Relaxed structures from a DFT study of EtOH adsorbed on bare W(110)

They can include metastable forms and reference structures, such as a clean host or a free molecule. Learned potentials proposed many of the starting structures, and made any amorphous part.

A slab (C2H6OW64), relaxed in r2SCAN+rVV10 with the first 32 atoms held:
73
Lattice="10.9511 0 0 -3.6504 10.3248 0 0 0 28" pbc="T T F"
W 0.913 1.291 5
W 3.65 1.291 5
W 6.388 1.291 5
W 9.126 1.291 5
W 0 3.872 5
W 2.738 3.872 5
W 5.476 3.872 5
W 8.213 3.872 5
W -0.913 6.453 5
W 1.825 6.453 5
W 4.563 6.453 5
W 7.301 6.453 5
W -1.825 9.034 5
W 0.913 9.034 5
W 3.65 9.034 5
W 6.388 9.034 5
W 0 0 7.235
W 2.738 0 7.235
W 5.476 0 7.235
W 8.213 0 7.235
W -0.913 2.581 7.235
W 1.825 2.581 7.235
W 4.563 2.581 7.235
W 7.301 2.581 7.235
W -1.825 5.162 7.235
W 0.913 5.162 7.235
W 3.65 5.162 7.235
W 6.388 5.162 7.235
W -2.738 7.744 7.235
W 0 7.744 7.235
W 2.738 7.744 7.235
W 5.476 7.744 7.235
W 0.914 1.291 9.477
W 3.651 1.292 9.475
W 6.401 1.282 9.484
W 9.125 1.289 9.48
W 0 3.872 9.478
W 2.739 3.872 9.48
W 5.476 3.87 9.475
W 8.214 3.872 9.478
W -0.913 6.453 9.48
W 1.825 6.453 9.478
W 4.563 6.451 9.476
W 7.302 6.454 9.474
W -1.825 9.033 9.474
W 0.911 9.034 9.476
W 3.65 9.035 9.476
W 6.375 9.043 9.483
W 0.016 0.016 11.622
W 2.738 0 11.642
W -0.899 2.599 11.634
W 1.831 2.583 11.647
W 4.568 2.577 11.642
W 7.307 2.6 11.626
W -1.823 5.168 11.646
W 3.65 5.157 11.644
W 6.39 5.162 11.64
W -0.005 7.742 11.645
W 2.726 7.729 11.631
W 5.471 7.73 11.622
W 8.21 7.749 11.641
W 1.812 10.313 11.621
W 0.912 5.161 11.65
W 4.559 10.321 11.759
O 8.238 0.104 13.954
H 8.972 0.661 14.246
H 5.543 7.913 14.499
H 3.302 8.998 14.576
C 4.172 9.501 14.999
C 5.271 8.537 15.357
H 6.169 9.059 15.696
H 3.854 10.106 15.851
H 4.932 7.878 16.159

A slab (C2H6OW64), relaxed in r2SCAN+rVV10 with the first 32 atoms held:
73
Lattice="10.9511 0 0 -3.6504 10.3248 0 0 0 28" pbc="T T F"
W 0.913 1.291 5
W 3.65 1.291 5
W 6.388 1.291 5
W 9.126 1.291 5
W 0 3.872 5
W 2.738 3.872 5
W 5.476 3.872 5
W 8.213 3.872 5
W -0.913 6.453 5
W 1.825 6.453 5
W 4.563 6.453 5
W 7.301 6.453 5
W -1.825 9.034 5
W 0.913 9.034 5
W 3.65 9.034 5
W 6.388 9.034 5
W 0 0 7.235
W 2.738 0 7.235
W 5.476 0 7.235
W 8.213 0 7.235
W -0.913 2.581 7.235
W 1.825 2.581 7.235
W 4.563 2.581 7.235
W 7.301 2.581 7.235
W -1.825 5.162 7.235
W 0.913 5.162 7.235
W 3.65 5.162 7.235
W 6.388 5.162 7.235
W -2.738 7.744 7.235
W 0 7.744 7.235
W 2.738 7.744 7.235
W 5.476 7.744 7.235
W 0.912 1.29 9.478
W 3.65 1.29 9.478
W 6.388 1.292 9.475
W 9.125 1.29 9.48
W -0.002 3.87 9.476
W 2.739 3.872 9.479
W 5.463 3.88 9.484
W 8.213 3.87 9.475
W 1.838 6.444 9.483
W -0.912 6.454 9.475
W 4.564 6.453 9.475
W 7.302 6.453 9.476
W -1.825 9.034 9.48
W 0.912 9.033 9.475
W 3.65 9.037 9.475
W 6.388 9.034 9.478
W 0.001 0.001 11.65
W 5.475 -0.001 11.642
W 8.214 0.005 11.643
W 1.812 2.565 11.635
W 4.557 2.563 11.627
W 7.296 2.585 11.642
W 10.034 2.58 11.646
W 0.894 5.148 11.621
W -1.825 5.162 11.642
W 6.399 5.174 11.624
W -2.732 7.745 11.645
W 0.005 7.739 11.645
W 2.742 7.758 11.621
W 5.485 7.757 11.631
W -0.914 10.319 11.646
W 3.655 5.165 11.754
O 3.582 5.079 13.96
H 2.835 4.497 14.168
H 2.827 6.897 14.623
H 4.587 6.673 14.703
C 3.625 6.196 14.894
C 3.494 5.692 16.307
H 4.291 4.99 16.548
H 2.53 5.202 16.463
H 3.551 6.534 16.999

A slab (C2H6OW64), relaxed in r2SCAN+rVV10 with the first 32 atoms held:
73
Lattice="10.9511 0 0 -3.6504 10.3248 0 0 0 28" pbc="T T F"
W 0.913 1.291 5
W 3.65 1.291 5
W 6.388 1.291 5
W 9.126 1.291 5
W 0 3.872 5
W 2.738 3.872 5
W 5.476 3.872 5
W 8.213 3.872 5
W -0.913 6.453 5
W 1.825 6.453 5
W 4.563 6.453 5
W 7.301 6.453 5
W -1.825 9.034 5
W 0.913 9.034 5
W 3.65 9.034 5
W 6.388 9.034 5
W 0 0 7.235
W 2.738 0 7.235
W 5.476 0 7.235
W 8.213 0 7.235
W -0.913 2.581 7.235
W 1.825 2.581 7.235
W 4.563 2.581 7.235
W 7.301 2.581 7.235
W -1.825 5.162 7.235
W 0.913 5.162 7.235
W 3.65 5.162 7.235
W 6.388 5.162 7.235
W -2.738 7.744 7.235
W 0 7.744 7.235
W 2.738 7.744 7.235
W 5.476 7.744 7.235
W 0.912 1.291 9.48
W 3.65 1.291 9.478
W 6.388 1.289 9.476
W 9.127 1.291 9.474
W 0 3.871 9.474
W 2.736 3.872 9.476
W 5.475 3.872 9.476
W 8.2 3.881 9.483
W 4.576 6.444 9.484
W -0.911 6.453 9.477
W 1.825 6.454 9.474
W 7.299 6.452 9.479
W -1.825 9.035 9.478
W 0.914 9.035 9.48
W 3.651 9.033 9.475
W 6.389 9.035 9.478
W 0.002 0.006 11.646
W 8.214 0 11.64
W 1.82 2.579 11.645
W 4.551 2.567 11.631
W 7.296 2.568 11.622
W 10.035 2.586 11.641
W 3.637 5.15 11.621
W -1.809 5.178 11.622
W 0.913 5.162 11.642
W 0.005 7.745 11.647
W 2.742 7.739 11.642
W -2.724 7.761 11.634
W 5.481 7.763 11.625
W 1.825 10.319 11.644
W 2.738 -0.001 11.65
W 6.384 5.159 11.758
O 6.409 5.272 13.952
H 7.16 5.804 14.249
H 7.252 2.722 14.515
H 5.059 3.899 14.566
C 5.945 4.367 14.996
C 6.999 3.359 15.368
H 7.913 3.842 15.719
H 5.644 4.988 15.842
H 6.622 2.716 16.167

A slab (C2H6OW64), relaxed in r2SCAN+rVV10 with the first 32 atoms held:
73
Lattice="10.9511 0 0 -3.6504 10.3248 0 0 0 28" pbc="T T F"
W 0.913 1.291 5
W 3.65 1.291 5
W 6.388 1.291 5
W 9.126 1.291 5
W 0 3.872 5
W 2.738 3.872 5
W 5.476 3.872 5
W 8.213 3.872 5
W -0.913 6.453 5
W 1.825 6.453 5
W 4.563 6.453 5
W 7.301 6.453 5
W -1.825 9.034 5
W 0.913 9.034 5
W 3.65 9.034 5
W 6.388 9.034 5
W 0 0 7.235
W 2.738 0 7.235
W 5.476 0 7.235
W 8.213 0 7.235
W -0.913 2.581 7.235
W 1.825 2.581 7.235
W 4.563 2.581 7.235
W 7.301 2.581 7.235
W -1.825 5.162 7.235
W 0.913 5.162 7.235
W 3.65 5.162 7.235
W 6.388 5.162 7.235
W -2.738 7.744 7.235
W 0 7.744 7.235
W 2.738 7.744 7.235
W 5.476 7.744 7.235
W 0.911 1.29 9.475
W 3.648 1.29 9.475
W 6.388 1.29 9.475
W 9.114 1.299 9.484
W 0.001 3.872 9.478
W 2.738 3.873 9.475
W 5.488 3.863 9.482
W 8.213 3.87 9.48
W -0.912 6.454 9.478
W 1.826 6.453 9.48
W 4.563 6.452 9.474
W 7.301 6.455 9.476
W -1.825 9.035 9.48
W 0.913 9.034 9.478
W 3.651 9.033 9.476
W 6.389 9.035 9.475
W 10.948 0.003 11.642
W -0.898 2.594 11.628
W 1.825 2.582 11.642
W 4.551 2.572 11.621
W -1.815 5.18 11.635
W 0.917 5.165 11.646
W 3.656 5.159 11.645
W 6.395 5.185 11.621
W -2.738 7.748 11.646
W -0.001 7.742 11.649
W 2.738 7.736 11.642
W 5.475 7.743 11.641
W -0.918 10.323 11.643
W 1.816 10.312 11.63
W 4.558 10.311 11.623
W 7.298 2.574 11.754
O 7.347 2.699 13.973
H 7.677 3.598 14.12
H 6.307 0.281 14.449
H 5.326 2.601 14.446
C 6.285 2.376 14.927
C 6.397 0.932 15.324
H 7.355 0.729 15.804
H 6.414 3.045 15.781
H 5.59 0.68 16.014

A slab (C2H6OW64), relaxed in rev-vdW-DF2 with the first 32 atoms held:
73
Lattice="10.9873 0 0 -3.6624 10.3589 0 0 0 28.0924" pbc="T T F"
W 0.916 1.295 5.016
W 3.662 1.295 5.016
W 6.409 1.295 5.016
W 9.156 1.295 5.016
W 0 3.885 5.016
W 2.747 3.885 5.016
W 5.494 3.885 5.016
W 8.24 3.885 5.016
W -0.916 6.474 5.016
W 1.831 6.474 5.016
W 4.578 6.474 5.016
W 7.325 6.474 5.016
W -1.831 9.064 5.016
W 0.916 9.064 5.016
W 3.662 9.064 5.016
W 6.409 9.064 5.016
W 0 0 7.259
W 2.747 0 7.259
W 5.494 0 7.259
W 8.24 0 7.259
W -0.916 2.59 7.259
W 1.831 2.59 7.259
W 4.578 2.59 7.259
W 7.325 2.59 7.259
W -1.831 5.179 7.259
W 0.916 5.179 7.259
W 3.662 5.179 7.259
W 6.409 5.179 7.259
W -2.747 7.77 7.259
W 0 7.77 7.259
W 2.747 7.77 7.259
W 5.494 7.77 7.259
W 0.917 1.296 9.504
W 3.663 1.296 9.501
W 6.422 1.286 9.511
W 9.154 1.293 9.508
W 0 3.885 9.504
W 2.748 3.885 9.507
W 5.494 3.883 9.502
W 8.242 3.886 9.505
W -0.915 6.474 9.506
W 1.832 6.475 9.505
W 4.578 6.472 9.503
W 7.326 6.475 9.501
W -1.832 9.063 9.501
W 0.914 9.063 9.503
W 3.662 9.065 9.504
W 6.396 9.073 9.509
W 0.018 0.016 11.656
W 2.747 0 11.673
W -0.901 2.608 11.669
W 1.837 2.592 11.679
W 4.583 2.586 11.673
W 7.331 2.611 11.659
W -1.829 5.185 11.678
W 0.915 5.179 11.682
W 3.663 5.174 11.676
W 6.411 5.18 11.672
W -0.005 7.767 11.677
W 2.735 7.753 11.666
W 5.489 7.755 11.654
W 8.237 7.774 11.672
W 1.819 10.346 11.655
W 4.575 10.355 11.779
O 8.271 0.136 13.991
H 9.033 0.683 14.269
H 5.589 7.987 14.578
H 3.319 9.053 14.615
C 4.187 9.571 15.047
C 5.289 8.614 15.434
H 6.181 9.145 15.8
H 3.848 10.188 15.894
H 4.932 7.948 16.234

A slab (C2H6OW64), relaxed in vdW-DF2 with the first 32 atoms held:
73
Lattice="11.2424 0 0 -3.7475 10.5994 0 0 0 28.7448" pbc="T T F"
W 0.937 1.325 5.133
W 3.747 1.325 5.133
W 6.558 1.325 5.133
W 9.369 1.325 5.133
W 0 3.975 5.133
W 2.811 3.975 5.133
W 5.622 3.975 5.133
W 8.431 3.975 5.133
W -0.937 6.625 5.133
W 1.873 6.625 5.133
W 4.684 6.625 5.133
W 7.495 6.625 5.133
W -1.874 9.274 5.133
W 0.937 9.274 5.133
W 3.747 9.274 5.133
W 6.558 9.274 5.133
W 0 0 7.428
W 2.811 0 7.428
W 5.622 0 7.428
W 8.431 0 7.428
W -0.937 2.65 7.428
W 1.873 2.65 7.428
W 4.684 2.65 7.428
W 7.495 2.65 7.428
W -1.874 5.299 7.428
W 0.937 5.299 7.428
W 3.747 5.299 7.428
W 6.558 5.299 7.428
W -2.811 7.95 7.428
W 0 7.95 7.428
W 2.811 7.95 7.428
W 5.622 7.95 7.428
W 0.938 1.326 9.728
W 3.748 1.327 9.725
W 6.572 1.315 9.736
W 9.366 1.321 9.735
W 0 3.974 9.729
W 2.811 3.975 9.731
W 5.621 3.973 9.726
W 8.433 3.976 9.729
W -0.937 6.625 9.731
W 1.874 6.626 9.729
W 4.684 6.623 9.727
W 7.496 6.626 9.725
W -1.874 9.274 9.725
W 0.935 9.274 9.727
W 3.748 9.276 9.73
W 6.544 9.285 9.734
W 0.02 0.017 11.932
W 2.811 0 11.948
W 4.69 2.646 11.949
W -0.921 2.67 11.944
W 7.502 2.675 11.932
W 6.559 5.301 11.948
W 2.797 7.932 11.942
W 5.614 7.933 11.928
W 8.426 7.955 11.949
W 1.859 10.585 11.93
W 1.88 2.653 11.954
W -1.871 5.307 11.954
W 0.937 5.299 11.959
W 3.747 5.294 11.952
W -0.006 7.947 11.953
W 4.683 10.595 12.057
O 8.466 0.152 14.363
H 9.172 0.75 14.667
H 3.443 9.297 15.032
H 5.755 8.328 15.211
C 4.254 9.873 15.474
C 5.375 8.984 15.997
H 3.848 10.53 16.246
H 6.206 9.578 16.386
H 4.992 8.362 16.811
